Relaxed structures from a DFT study of these cases:
- a Se vacancy with added O near the interface of amorphous HfO2 on monolayer WSe2
- a Se vacancy near the interface of amorphous HfO2 on monolayer WSe2

They can include metastable forms and reference structures, such as a clean host or a free molecule. Learned potentials proposed many of the starting structures, and made any amorphous part.

A periodic cell (H8Hf50O105Se31W16, charge -2), relaxed in r2SCAN+rVV10:
210
Lattice="13.1978 0 0 0 11.4296 0 0 0 20.1295" pbc="T T T"
Se 5.247 0.696 1.24
Se 6.897 3.507 1.537
Se 8.588 6.392 1.53
Se 8.586 0.614 1.581
Se 11.903 0.649 1.631
Se 0.336 3.499 1.616
Se 3.624 3.473 1.63
Se 10.271 3.493 1.574
Se 1.973 6.372 1.634
Se 5.231 6.389 1.559
Se 11.906 6.356 1.615
Se 0.331 9.22 1.635
Se 10.28 9.233 1.605
Se 3.573 9.307 1.637
Se 6.974 9.303 1.578
Se 1.976 0.617 1.659
W 5.287 2.309 3.175
W 8.583 2.555 3.191
W 10.217 5.406 3.232
W 6.917 5.456 3.186
W 5.274 8.32 3.196
W 8.629 8.272 3.231
W 3.866 11.282 3.215
W 6.682 11.313 3.156
W 1.97 2.539 3.29
W 11.88 2.553 3.29
W 0.333 5.396 3.291
W 3.64 5.426 3.259
W 1.961 8.28 3.302
W 11.887 8.258 3.293
W 0.311 11.099 3.326
W 10.256 11.109 3.28
O 5.315 0.703 4.54
Se 6.899 3.457 4.803
Se 5.297 6.421 4.847
Se 6.907 9.351 4.827
Se 2.095 0.622 4.926
Se 8.457 0.656 4.861
Se 3.698 3.428 4.883
Se 10.179 3.505 4.9
Se 11.852 6.336 4.942
Se 1.99 6.353 4.943
Se 8.552 6.361 4.882
Se 10.222 9.217 4.949
Se 3.698 9.334 4.896
Se 11.862 0.661 4.981
Se 0.33 3.5 4.964
Se 0.331 9.199 4.985
H 2.985 5.848 7.01
H 5.905 6.673 7.032
O 5.479 3.465 7.283
H 8.515 7.107 7.284
H 0.428 0.356 7.494
O 3.583 6.115 7.728
O 0.175 10.874 7.72
O 1 2.078 7.765
O 11 2.547 7.809
O 6.193 6.332 7.896
O 8.447 7.749 8.008
Hf 6.017 1.748 8.062
O 2.864 9.392 8.205
O 4.087 0.976 8.271
O 8.017 1.382 8.469
O 13.137 5.029 8.532
O 1.083 7.676 8.549
Hf 12.736 3.142 8.601
Hf 5.042 4.732 8.724
O 11.982 8.655 8.919
O 6.082 11.156 8.941
Hf 2.454 1.897 9.072
O 3.228 3.801 9.144
O 10.73 6.397 9.054
Hf 3.029 7.53 9.123
Hf 0.705 9.663 9.103
Hf 9.965 2.045 9.334
Hf 10.06 8.263 9.316
Hf 4.127 10.496 9.278
O 5.06 8.543 9.356
Hf 6.881 7.496 9.481
O 8.808 3.767 9.615
Hf 12.787 6.694 9.57
O 5.868 2.904 9.7
O 9.909 11.243 9.697
O 2.152 11.405 9.796
O 8.165 9.214 9.877
Hf 7.845 11.246 9.888
O 11.857 1.344 10.165
O 0.903 2.933 10.22
O 6.529 5.502 10.185
O 4.108 6.055 10.227
O 11.326 3.633 10.335
Hf 9.964 5.189 10.622
O 1.669 6.246 10.608
O 2.288 9.04 10.632
O 8.844 7.037 10.741
O 13.101 10.573 10.916
Hf 7.339 3.325 11.025
Hf 2.41 4.372 10.986
O 8.402 1.458 11.103
O 3.228 2.109 11.117
O 13.157 8.021 11.208
O 10.54 8.998 11.228
Hf 11.219 11.139 11.28
O 11.621 6.058 11.42
O 4.313 10.77 11.353
O 6.435 7.85 11.596
O 7.082 10.51 11.694
Hf 12.689 2.661 11.771
Hf 1.746 10.976 11.835
Hf 5.272 6.075 11.902
O 8.902 4.334 12.142
Hf 1.759 7.739 12.148
Hf 8.489 8.768 12.079
O 6.314 1.923 12.328
Hf 4.409 1.294 12.441
O 0.923 4.227 12.374
O 3.81 4.669 12.379
O 6.39 4.461 12.508
O 3.862 7.807 12.467
O 0.776 1.226 12.636
O 11.249 1.298 12.605
Hf 5.319 9.379 12.605
Hf 11.736 7.656 12.671
O 9.385 10.656 12.89
Hf 7.662 0.521 13.152
O 1.405 9.481 13.166
O 11.811 3.719 13.309
O 2.973 0.159 13.365
O 9.775 8.058 13.527
O 0.464 7.087 13.605
O 5.619 11.293 13.633
O 7.2 8.949 13.722
O 11.969 9.487 13.736
O 8.605 2.242 13.817
Hf 7.866 4.213 13.948
O 3.687 2.475 13.994
Hf 0.061 5.039 14.115
O 7.999 6.216 14.125
O 5.258 6.299 14.073
Hf 10.584 2.397 14.209
O 11.459 6.192 14.165
Hf 4.264 4.36 14.431
Hf 1.864 1.51 14.464
O 2.672 5.617 14.547
O 4.851 8.998 14.62
O 0.669 3.093 14.809
Hf 10.272 9.975 14.79
O 7.694 0.014 15.141
O 10.544 0.567 15.094
O 6.225 3.846 15.053
O 9.624 4.258 15.149
Hf 6.66 7.551 15.107
Hf 0.37 9.323 15.126
Hf 9.771 6.475 15.182
Hf 3.533 7.301 15.238
O 1.174 11.242 15.434
Hf 5.615 10.749 15.59
O 2.205 8.68 15.766
O 10.181 8.304 15.997
O 11.483 2.605 16.09
O 13.162 5.136 16.122
O 11.952 10.148 16.192
O 5.205 7.127 16.419
O 2.262 2.084 16.468
O 4.197 4.007 16.524
O 7.951 6.85 16.472
O 13.133 7.839 16.638
O 6.674 9.373 16.619
O 6.041 1.14 16.694
O 3.977 11.093 16.781
O 8.096 2.87 16.875
Hf 0.224 3.195 16.888
Hf 11.402 0.567 17.046
Hf 8.228 0.784 17.025
O 2.96 6.546 17.032
O 9.562 10.651 16.96
Hf 6.16 3.382 17.059
O 10.197 5.829 17.117
Hf 10.085 3.725 17.259
Hf 1.925 0.12 17.392
O 0.057 1.166 17.583
Hf 12.406 6.147 17.828
Hf 1.717 7.969 17.813
O 9.942 1.654 17.922
Hf 10.626 8.985 17.867
O 6.44 5.123 18.028
Hf 3.172 3.118 18.087
O 11.895 4.111 18.135
Hf 4.71 6.431 18.221
O 1.386 9.911 18.259
O 1.377 3.76 18.367
Hf 8.123 6.405 18.358
Hf 5.026 0.518 18.479
O 7.275 0.022 18.603
O 5.175 2.606 18.641
O 8.808 8.394 18.638
Hf 6.967 9.404 18.624
O 3.063 1.131 18.774
O 11.375 7.516 18.834
O 11.479 10.666 18.766
O 8.986 4.558 18.926
O 0.806 6.589 18.856
O 6.42 7.453 18.921
O 3.591 8.007 18.949
O 3.586 4.957 19.141
O 5.144 10.041 19.077
H 4.069 8.852 19.181
H 12.33 10.594 19.221
H 2.678 5.284 19.306
H 8.506 3.99 19.547

A periodic cell (H8Hf50O105Se31W16, charge -1, net moment 1 μB), relaxed in r2SCAN+rVV10:
210
Lattice="13.1978 0 0 0 11.4296 0 0 0 20.1295" pbc="T T T"
Se 5.271 0.649 1.366
Se 8.606 0.624 1.536
Se 3.602 3.418 1.542
Se 6.91 3.497 1.5
Se 8.583 6.381 1.54
Se 6.999 9.261 1.49
Se 1.949 0.601 1.605
Se 11.892 0.634 1.611
Se 0.331 3.485 1.595
Se 10.279 3.491 1.556
Se 11.907 6.341 1.599
Se 1.978 6.357 1.637
Se 5.203 6.379 1.579
Se 0.327 9.2 1.604
Se 10.268 9.221 1.595
Se 3.577 9.26 1.588
W 5.278 2.442 3.143
W 6.857 11.154 3.138
W 8.581 2.552 3.17
W 3.602 5.271 3.234
W 6.915 5.4 3.169
W 10.227 5.396 3.22
W 8.57 8.296 3.217
W 5.33 8.389 3.174
W 3.721 11.176 3.19
W 1.989 2.51 3.257
W 11.88 2.536 3.268
W 0.323 5.38 3.276
W 11.893 8.244 3.273
W 1.98 8.295 3.28
W 0.322 11.085 3.292
W 10.223 11.123 3.257
O 5.314 0.648 4.181
Se 6.911 3.457 4.799
Se 5.257 6.405 4.781
Se 8.541 6.353 4.848
Se 2.055 0.604 4.914
Se 11.863 0.639 4.945
Se 8.484 0.662 4.857
Se 3.683 3.363 4.909
Se 0.334 3.478 4.936
Se 10.19 3.496 4.887
Se 1.999 6.338 4.901
Se 11.856 6.329 4.934
Se 10.213 9.212 4.918
Se 3.695 9.294 4.892
Se 6.924 9.309 4.888
Se 0.332 9.193 4.963
H 2.937 5.851 7.027
H 5.866 6.671 7.007
O 5.484 3.453 7.292
H 8.503 7.085 7.286
H 0.395 0.38 7.514
O 3.554 6.126 7.723
O 0.15 10.891 7.721
O 0.978 2.102 7.772
O 11.012 2.516 7.838
O 6.162 6.339 7.871
O 8.429 7.744 7.992
Hf 5.999 1.769 8.153
O 2.844 9.405 8.201
O 4.066 0.983 8.272
O 8.001 1.384 8.491
O 13.13 5.064 8.507
Hf 12.728 3.187 8.617
O 1.063 7.697 8.553
Hf 5.014 4.749 8.718
O 11.963 8.666 8.919
O 10.712 6.408 9.043
O 6.064 11.161 8.957
Hf 2.43 1.909 9.078
O 3.204 3.81 9.144
Hf 3.006 7.543 9.127
Hf 0.679 9.682 9.111
Hf 10.038 8.274 9.307
O 5.032 8.544 9.347
Hf 4.104 10.5 9.284
Hf 9.968 2.033 9.368
Hf 6.856 7.497 9.465
O 8.801 3.759 9.618
Hf 12.765 6.715 9.57
O 5.828 2.93 9.743
O 9.903 11.226 9.727
O 2.127 11.416 9.795
O 8.139 9.208 9.859
Hf 7.842 11.235 9.895
O 0.873 2.938 10.236
O 6.503 5.511 10.168
O 4.081 6.051 10.225
O 11.789 1.345 10.285
O 11.328 3.652 10.334
Hf 9.951 5.199 10.609
O 1.648 6.263 10.616
O 2.27 9.059 10.634
O 8.813 7.034 10.725
O 13.084 10.59 10.932
Hf 7.343 3.326 11.039
Hf 2.388 4.385 10.996
O 8.407 1.455 11.117
O 3.204 2.111 11.12
O 13.136 8.04 11.21
O 10.51 8.985 11.222
O 11.599 6.077 11.412
O 4.297 10.777 11.355
Hf 11.191 11.112 11.357
O 6.409 7.852 11.58
O 7.077 10.506 11.692
Hf 12.666 2.66 11.813
Hf 1.731 11.009 11.831
Hf 5.251 6.076 11.896
O 8.893 4.347 12.134
Hf 1.734 7.758 12.145
Hf 8.461 8.745 12.071
O 6.303 1.917 12.309
Hf 4.401 1.299 12.436
O 0.901 4.252 12.386
O 3.787 4.679 12.39
O 6.374 4.461 12.507
O 3.837 7.814 12.452
Hf 5.292 9.374 12.603
O 0.781 1.254 12.658
O 11.276 1.25 12.744
Hf 11.709 7.667 12.67
O 9.383 10.669 12.881
Hf 7.653 0.525 13.135
O 1.379 9.514 13.171
O 11.805 3.72 13.348
O 2.968 0.17 13.369
O 9.75 8.047 13.504
O 0.45 7.12 13.624
O 5.618 11.299 13.628
O 7.157 8.935 13.707
O 11.913 9.541 13.676
O 8.567 2.257 13.804
Hf 7.858 4.232 13.944
O 3.697 2.484 13.996
Hf 0.059 5.06 14.14
O 7.991 6.232 14.099
O 5.236 6.308 14.065
O 11.457 6.202 14.163
Hf 10.547 2.412 14.252
Hf 4.27 4.369 14.442
Hf 1.883 1.533 14.474
O 2.665 5.612 14.583
O 4.803 9.002 14.626
O 0.704 3.135 14.838
Hf 10.227 10.045 14.795
O 6.233 3.88 15.066
O 9.62 4.267 15.141
Hf 6.648 7.54 15.1
Hf 0.339 9.398 15.07
O 7.725 11.347 15.114
Hf 9.764 6.496 15.164
O 10.25 0.659 15.287
Hf 3.502 7.297 15.266
O 1.214 11.246 15.445
Hf 5.638 10.729 15.568
O 2.074 8.609 15.783
O 10.163 8.352 15.941
O 11.932 10.302 16.047
O 11.514 2.604 16.101
O 13.166 5.189 16.16
O 7.956 6.822 16.446
O 5.197 7.102 16.415
O 2.288 2.085 16.484
O 4.218 3.987 16.533
O 6.076 1.133 16.635
O 6.698 9.336 16.581
O 12.904 8.011 16.815
O 4.011 11.075 16.796
Hf 8.309 0.783 16.941
O 8.132 2.867 16.858
Hf 0.252 3.219 16.902
Hf 11.407 0.583 17.138
Hf 6.196 3.397 17.067
O 10.225 5.84 17.096
O 2.954 6.581 17.076
O 9.614 10.608 17.143
Hf 10.102 3.731 17.263
Hf 1.953 0.145 17.41
O 0.088 1.19 17.602
Hf 1.691 8.008 17.838
Hf 10.814 8.912 17.797
Hf 12.385 6.123 17.911
O 9.967 1.689 17.987
O 6.45 5.134 18.045
Hf 3.214 3.12 18.103
O 11.908 4.097 18.168
Hf 4.74 6.479 18.244
Hf 8.169 6.427 18.338
O 1.389 9.952 18.311
Hf 5.087 0.501 18.427
O 1.418 3.773 18.377
O 7.315 0.054 18.535
O 5.232 2.583 18.646
O 8.886 8.362 18.582
Hf 7.101 9.428 18.555
O 11.714 10.564 18.716
O 3.119 1.126 18.783
O 9.011 4.569 18.92
O 0.816 6.613 18.879
O 11.301 7.424 18.935
O 6.47 7.495 18.899
O 3.608 8.089 18.915
H 12.642 10.454 18.991
O 3.625 4.976 19.139
H 4.116 8.921 19.135
O 5.258 10.061 19.096
H 2.708 5.296 19.266
H 8.508 3.985 19.506

A periodic cell (H8Hf50O105Se31W16, charge -1, net moment 1 μB), relaxed in r2SCAN+rVV10:
210
Lattice="13.1978 0 0 0 11.4296 0 0 0 20.1295" pbc="T T T"
Se 5.255 0.656 1.364
Se 8.604 0.616 1.537
Se 6.908 3.491 1.513
Se 8.597 6.374 1.516
Se 6.966 9.245 1.54
Se 1.941 0.608 1.607
Se 11.892 0.633 1.606
Se 0.32 3.487 1.602
Se 3.593 3.457 1.579
Se 10.271 3.478 1.558
Se 5.229 6.345 1.557
Se 11.897 6.338 1.61
Se 1.965 6.36 1.61
Se 0.32 9.203 1.616
Se 10.255 9.219 1.603
Se 3.571 9.25 1.589
W 5.262 2.434 3.149
W 6.832 11.188 3.135
W 8.582 2.537 3.174
W 3.593 5.362 3.235
W 6.954 5.412 3.171
W 10.206 5.384 3.221
W 5.274 8.303 3.174
W 8.571 8.253 3.22
W 3.724 11.18 3.182
W 1.973 2.516 3.261
W 11.868 2.524 3.271
W 0.337 5.394 3.275
W 11.88 8.246 3.275
W 1.974 8.264 3.277
W 0.312 11.098 3.296
W 10.232 11.131 3.26
O 5.295 0.652 4.196
Se 6.907 3.45 4.796
Se 5.285 6.369 4.805
Se 6.894 9.293 4.837
Se 2.06 0.608 4.914
Se 8.477 0.651 4.86
Se 3.671 3.414 4.881
Se 0.323 3.484 4.933
Se 10.183 3.485 4.89
Se 1.986 6.345 4.925
Se 8.555 6.344 4.876
Se 11.848 6.325 4.925
Se 10.2 9.209 4.915
Se 3.687 9.285 4.883
Se 11.862 0.639 4.958
Se 0.328 9.193 4.955
H 5.862 6.682 7.026
H 2.926 5.827 7.056
O 5.476 3.451 7.293
H 8.51 7.085 7.292
H 0.403 0.378 7.514
O 3.561 6.122 7.726
O 0.158 10.889 7.723
O 0.986 2.102 7.774
O 11.018 2.517 7.84
O 6.165 6.339 7.883
O 8.433 7.744 7.999
Hf 6.007 1.769 8.148
O 2.853 9.403 8.203
O 4.073 0.982 8.274
O 8.008 1.383 8.493
O 13.137 5.063 8.512
Hf 12.735 3.185 8.619
O 1.071 7.695 8.557
Hf 5.019 4.745 8.725
O 11.97 8.665 8.923
O 10.718 6.409 9.047
O 6.071 11.161 8.957
Hf 2.437 1.907 9.081
Hf 3.015 7.543 9.131
Hf 0.686 9.681 9.113
O 3.208 3.81 9.15
Hf 10.044 8.274 9.31
Hf 4.112 10.499 9.286
Hf 9.973 2.033 9.369
O 5.04 8.545 9.352
Hf 6.864 7.495 9.474
O 8.807 3.758 9.622
Hf 12.771 6.715 9.573
O 5.838 2.928 9.742
O 9.908 11.224 9.729
O 2.133 11.414 9.796
O 8.145 9.208 9.866
Hf 7.848 11.236 9.898
O 0.879 2.935 10.239
O 6.511 5.506 10.177
O 4.091 6.054 10.229
O 11.795 1.343 10.285
O 11.334 3.65 10.337
Hf 9.957 5.198 10.612
O 1.656 6.261 10.62
O 2.277 9.056 10.636
O 8.819 7.034 10.729
O 13.091 10.588 10.934
Hf 7.348 3.326 11.042
Hf 2.39 4.384 11.001
O 8.413 1.454 11.119
O 3.209 2.106 11.123
O 13.142 8.037 11.213
O 10.516 8.984 11.226
O 11.605 6.074 11.416
O 4.302 10.775 11.358
Hf 11.198 11.111 11.357
O 6.415 7.85 11.587
O 7.082 10.505 11.696
Hf 12.67 2.658 11.815
Hf 1.738 11.007 11.834
Hf 5.257 6.073 11.901
O 8.896 4.348 12.138
Hf 1.739 7.757 12.149
Hf 8.468 8.746 12.075
O 6.308 1.915 12.31
Hf 4.406 1.297 12.44
O 0.905 4.249 12.389
O 3.793 4.676 12.391
O 6.377 4.457 12.513
O 3.842 7.812 12.459
Hf 5.297 9.373 12.607
O 11.28 1.249 12.743
O 0.786 1.252 12.66
Hf 11.715 7.665 12.673
O 9.387 10.668 12.885
Hf 7.658 0.523 13.139
O 1.384 9.513 13.173
O 11.809 3.718 13.35
O 2.973 0.168 13.373
O 9.756 8.047 13.51
O 0.455 7.117 13.626
O 5.622 11.298 13.631
O 7.164 8.936 13.713
O 11.92 9.539 13.68
O 8.573 2.255 13.806
Hf 7.864 4.23 13.948
O 3.702 2.482 13.999
Hf 0.061 5.058 14.142
O 7.995 6.23 14.106
O 5.242 6.306 14.069
O 11.461 6.2 14.167
Hf 10.552 2.41 14.254
Hf 4.276 4.366 14.443
Hf 1.887 1.531 14.476
O 2.672 5.609 14.583
O 4.81 9.001 14.629
O 0.707 3.132 14.84
Hf 10.235 10.04 14.798
O 6.239 3.878 15.07
O 9.624 4.264 15.145
Hf 6.654 7.539 15.104
Hf 0.344 9.395 15.074
O 7.726 11.35 15.12
Hf 9.768 6.494 15.169
O 10.259 0.654 15.284
Hf 3.508 7.295 15.266
O 1.218 11.245 15.448
Hf 5.639 10.731 15.571
O 2.084 8.61 15.783
O 10.17 8.349 15.948
O 11.517 2.602 16.103
O 11.937 10.297 16.053
O 13.169 5.187 16.161
O 5.202 7.103 16.417
O 2.293 2.084 16.486
O 4.223 3.988 16.535
O 7.961 6.828 16.454
O 6.079 1.133 16.641
O 6.697 9.338 16.589
O 12.917 8.005 16.811
O 4.013 11.077 16.798
Hf 8.31 0.78 16.949
O 8.135 2.864 16.861
Hf 0.254 3.218 16.904
Hf 11.41 0.581 17.138
Hf 6.2 3.397 17.072
O 10.227 5.837 17.099
O 2.957 6.578 17.075
O 9.616 10.609 17.142
Hf 10.105 3.729 17.266
Hf 1.954 0.144 17.414
O 0.092 1.188 17.605
Hf 1.695 8.006 17.837
Hf 10.807 8.914 17.806
Hf 12.388 6.123 17.91
O 9.97 1.686 17.989
O 6.455 5.134 18.047
Hf 3.216 3.119 18.102
O 11.911 4.097 18.169
Hf 4.742 6.475 18.243
Hf 8.172 6.426 18.347
O 1.396 9.949 18.312
Hf 5.088 0.502 18.43
O 1.421 3.772 18.378
O 7.315 0.05 18.543
O 5.232 2.584 18.65
O 8.882 8.368 18.593
Hf 7.092 9.425 18.56
O 11.712 10.565 18.721
O 3.121 1.127 18.788
O 9.013 4.565 18.921
O 0.818 6.612 18.88
O 11.301 7.423 18.933
O 6.469 7.491 18.906
O 3.612 8.085 18.914
H 12.637 10.455 19.003
O 3.626 4.974 19.14
H 4.117 8.918 19.139
O 5.253 10.064 19.104
H 2.708 5.293 19.262
H 8.518 3.983 19.515

A periodic cell (H8Hf50O105Se31W16), relaxed in r2SCAN+rVV10:
210
Lattice="13.1978 0 0 0 11.4296 0 0 0 20.1295" pbc="T T T"
Se 5.264 0.654 1.379
Se 8.608 0.613 1.535
Se 6.914 3.485 1.51
Se 5.239 6.35 1.548
Se 8.593 6.372 1.546
Se 6.967 9.242 1.543
Se 1.957 0.606 1.602
Se 11.896 0.625 1.613
Se 0.331 3.482 1.591
Se 3.609 3.456 1.581
Se 10.276 3.48 1.558
Se 11.905 6.34 1.597
Se 1.973 6.353 1.613
Se 0.33 9.199 1.611
Se 10.265 9.214 1.591
Se 3.584 9.253 1.587
W 6.851 11.185 3.144
W 5.285 2.442 3.159
W 8.583 2.533 3.177
W 3.626 5.368 3.235
W 6.921 5.392 3.177
W 10.234 5.386 3.224
W 5.276 8.295 3.18
W 8.587 8.28 3.225
W 3.722 11.175 3.193
W 1.979 2.513 3.259
W 11.882 2.531 3.268
W 0.33 5.382 3.27
W 11.885 8.24 3.272
W 1.99 8.269 3.276
W 0.338 11.094 3.294
W 10.224 11.112 3.26
O 5.302 0.652 4.2
Se 6.92 3.446 4.814
Se 5.287 6.37 4.822
Se 6.895 9.291 4.848
Se 2.066 0.613 4.924
Se 11.869 0.633 4.948
Se 8.49 0.651 4.868
Se 3.676 3.415 4.885
Se 0.334 3.48 4.936
Se 10.193 3.484 4.891
Se 1.991 6.337 4.914
Se 8.554 6.342 4.857
Se 11.862 6.326 4.933
Se 10.216 9.206 4.928
Se 3.691 9.281 4.893
Se 0.338 9.189 4.956
H 5.806 6.724 7.049
H 2.827 5.726 7.189
O 5.477 3.454 7.285
H 8.507 7.049 7.315
H 0.397 0.381 7.526
O 3.546 6.115 7.705
O 0.156 10.884 7.702
O 0.974 2.107 7.765
O 11.013 2.518 7.832
O 6.137 6.354 7.881
O 8.426 7.735 7.993
Hf 5.993 1.773 8.159
O 2.852 9.405 8.186
O 4.059 0.987 8.263
O 7.998 1.386 8.481
O 13.133 5.068 8.486
O 1.067 7.697 8.547
Hf 12.725 3.192 8.621
Hf 5.011 4.749 8.725
O 11.963 8.665 8.911
O 10.712 6.409 9.037
O 6.06 11.166 8.954
Hf 2.426 1.911 9.077
O 3.196 3.818 9.137
Hf 3.012 7.55 9.126
Hf 0.677 9.681 9.107
Hf 10.038 8.276 9.309
O 5.031 8.549 9.345
Hf 4.101 10.503 9.279
Hf 9.965 2.035 9.365
Hf 6.856 7.5 9.476
O 8.802 3.762 9.614
Hf 12.766 6.715 9.565
O 5.821 2.936 9.743
O 9.902 11.227 9.722
O 2.123 11.416 9.786
O 8.138 9.21 9.853
Hf 7.842 11.238 9.89
O 0.87 2.94 10.235
O 6.509 5.508 10.168
O 4.088 6.058 10.223
O 11.783 1.35 10.288
O 11.332 3.658 10.328
Hf 9.951 5.202 10.607
O 1.65 6.262 10.61
O 2.276 9.057 10.62
O 8.816 7.039 10.727
O 13.085 10.594 10.926
Hf 7.345 3.333 11.037
Hf 2.383 4.385 10.999
O 8.409 1.459 11.109
O 3.201 2.112 11.114
O 13.139 8.043 11.201
O 10.512 8.988 11.22
O 11.602 6.08 11.407
O 4.29 10.781 11.351
Hf 11.192 11.114 11.355
O 6.408 7.854 11.579
O 7.079 10.509 11.687
Hf 12.663 2.663 11.816
Hf 1.733 11.017 11.827
Hf 5.252 6.076 11.896
O 8.893 4.347 12.131
Hf 1.734 7.76 12.139
Hf 8.464 8.751 12.071
O 6.305 1.921 12.302
Hf 4.402 1.306 12.432
O 0.9 4.254 12.388
O 3.787 4.68 12.387
O 3.836 7.815 12.45
O 6.375 4.463 12.508
Hf 5.288 9.378 12.594
O 0.783 1.259 12.657
Hf 11.712 7.67 12.665
O 11.28 1.248 12.751
O 9.384 10.673 12.878
Hf 7.654 0.529 13.129
O 1.382 9.52 13.164
O 2.969 0.176 13.366
O 11.805 3.721 13.352
O 9.753 8.055 13.506
O 0.453 7.125 13.619
O 5.617 11.304 13.617
O 7.156 8.942 13.703
O 11.916 9.547 13.668
O 8.57 2.259 13.803
Hf 7.862 4.233 13.942
O 3.699 2.488 13.994
Hf 0.06 5.064 14.142
O 7.995 6.235 14.093
O 5.235 6.31 14.06
O 11.459 6.206 14.161
Hf 10.549 2.411 14.255
Hf 4.272 4.372 14.439
Hf 1.885 1.538 14.471
O 2.667 5.614 14.582
O 4.8 9.007 14.617
O 0.707 3.141 14.844
Hf 10.233 10.045 14.788
O 6.237 3.884 15.066
O 9.622 4.269 15.146
Hf 6.646 7.539 15.084
Hf 0.343 9.408 15.058
O 7.721 11.347 15.111
Hf 9.766 6.5 15.161
O 10.235 0.661 15.3
Hf 3.498 7.303 15.258
O 1.22 11.249 15.444
Hf 5.638 10.735 15.552
O 2.066 8.609 15.786
O 10.165 8.357 15.941
O 11.935 10.309 16.04
O 11.517 2.603 16.105
O 13.163 5.194 16.165
O 7.953 6.834 16.438
O 5.195 7.11 16.405
O 2.295 2.084 16.485
O 4.223 3.996 16.535
O 6.078 1.139 16.628
O 6.693 9.337 16.571
O 12.895 8.016 16.832
O 4.016 11.075 16.794
Hf 8.317 0.782 16.933
O 8.137 2.867 16.864
Hf 0.251 3.224 16.905
Hf 11.409 0.582 17.143
Hf 6.199 3.393 17.062
O 10.214 5.847 17.104
O 2.952 6.586 17.073
O 9.617 10.607 17.163
Hf 10.104 3.731 17.263
Hf 1.952 0.147 17.41
O 0.093 1.191 17.605
Hf 1.69 8.009 17.839
Hf 10.82 8.911 17.796
Hf 12.382 6.129 17.915
O 9.972 1.692 17.994
O 6.455 5.132 18.042
Hf 3.218 3.117 18.094
O 11.908 4.103 18.174
Hf 4.742 6.473 18.224
Hf 8.174 6.426 18.321
O 1.396 9.954 18.323
Hf 5.09 0.497 18.409
O 1.423 3.769 18.384
O 7.314 0.05 18.528
Hf 7.098 9.423 18.526
O 5.234 2.578 18.648
O 8.882 8.362 18.595
O 11.736 10.556 18.716
O 3.123 1.123 18.788
O 9.011 4.569 18.928
O 0.816 6.615 18.888
O 11.296 7.425 18.949
O 6.467 7.492 18.9
O 3.613 8.079 18.926
H 12.676 10.437 18.949
O 3.627 4.975 19.142
H 4.126 8.913 19.131
O 5.266 10.066 19.114
H 2.705 5.293 19.237
H 8.481 3.975 19.477
